Relaxed structures from a DFT study of the recoil ejection of SiF3 from the surface of Si(100)-(2×1), with one H on each dimer atom, then modified (added HF: 3.4 per nm²)

They can include metastable forms, forms that only their symmetry keeps from distorting, and reference structures, such as a clean host or a free molecule. Many lattices were held, and may come from another functional. Learned potentials proposed many of the starting structures, and made any amorphous part.

A slab (4 F, 28 H and 56 Si atoms), relaxed in r2SCAN with the first 32 atoms held:
88
Lattice="10.8715 0 0 0 10.8715 0 0 0 26.2" pbc="T T F"
H 0.806 0.806 2.005
H 6.239 0.804 2
H 1.912 1.912 2.005
H 7.35 1.914 2
H 3.524 3.524 2.005
H 8.957 3.522 2
H 4.63 4.63 2.005
H 10.068 4.632 2
H 0.804 6.239 2
H 6.242 6.242 2.005
H 7.348 7.348 2.005
H 1.914 7.35 2
H 3.522 8.957 2
H 8.959 8.959 2.005
H 4.632 10.068 2
H 10.066 10.066 2.005
Si 0 0 2.928
Si 5.436 0 2.928
Si 2.718 2.718 2.928
Si 8.154 2.718 2.928
Si 0 5.436 2.928
Si 5.436 5.436 2.928
Si 2.718 8.154 2.928
Si 8.154 8.154 2.928
Si 4.077 1.359 4.287
Si 9.513 1.359 4.287
Si 1.359 4.077 4.287
Si 6.795 4.077 4.287
Si 4.077 6.795 4.287
Si 9.513 6.795 4.287
Si 1.359 9.513 4.287
Si 6.795 9.513 4.287
Si 8.156 0.013 5.645
Si 0.004 2.713 5.641
Si 5.438 2.701 5.643
Si 2.692 5.448 5.64
Si 8.156 5.427 5.64
Si 0.013 8.154 5.644
Si 5.44 8.152 5.631
Si 2.726 10.87 5.65
Si 1.364 1.364 7.007
Si 6.8 1.357 7.031
Si 4.035 4.052 6.952
Si 9.512 4.062 7.002
Si 1.349 6.802 7.04
Si 6.791 6.79 6.981
Si 4.099 9.509 7.001
Si 9.546 9.543 6.981
Si 5.377 5.405 8.273
Si 8.177 8.183 8.289
Si 0.015 0.025 8.385
Si 2.703 2.731 8.373
Si 8.144 2.74 8.397
Si 10.829 5.432 8.382
Si 2.752 8.164 8.377
Si 5.447 10.853 8.394
Si 4.091 1.385 9.708
Si 1.331 4.082 9.734
Si 6.73 4.135 9.687
Si 4.118 6.764 9.707
Si 9.38 6.754 9.698
Si 6.823 9.449 9.729
Si 1.457 9.591 9.716
Si 9.504 1.367 9.758
H 0.664 8.754 10.644
H 10.209 7.518 10.656
Si 7.589 5.91 10.939
Si 5.919 7.641 10.946
Si 5.583 2.606 11.002
Si 2.571 5.596 11.028
Si 8.409 10.586 11.037
Si 10.731 2.855 11.088
Si 2.907 10.804 11.073
H 6.642 1.613 11.329
H 9.473 9.579 11.322
H 1.639 6.581 11.64
H 9.767 3.83 11.669
H 3.874 9.843 11.671
H 2.193 0.619 12.177
H 0.554 2.174 12.207
H 5.038 3.119 12.278
F 3.287 4.841 12.266
H 7.965 5.544 12.331
H 5.557 8.006 12.343
Si 7.715 0.303 13.184
F 6.167 0.084 13.476
F 8.055 1.814 13.543
F 8.466 10.285 14.266
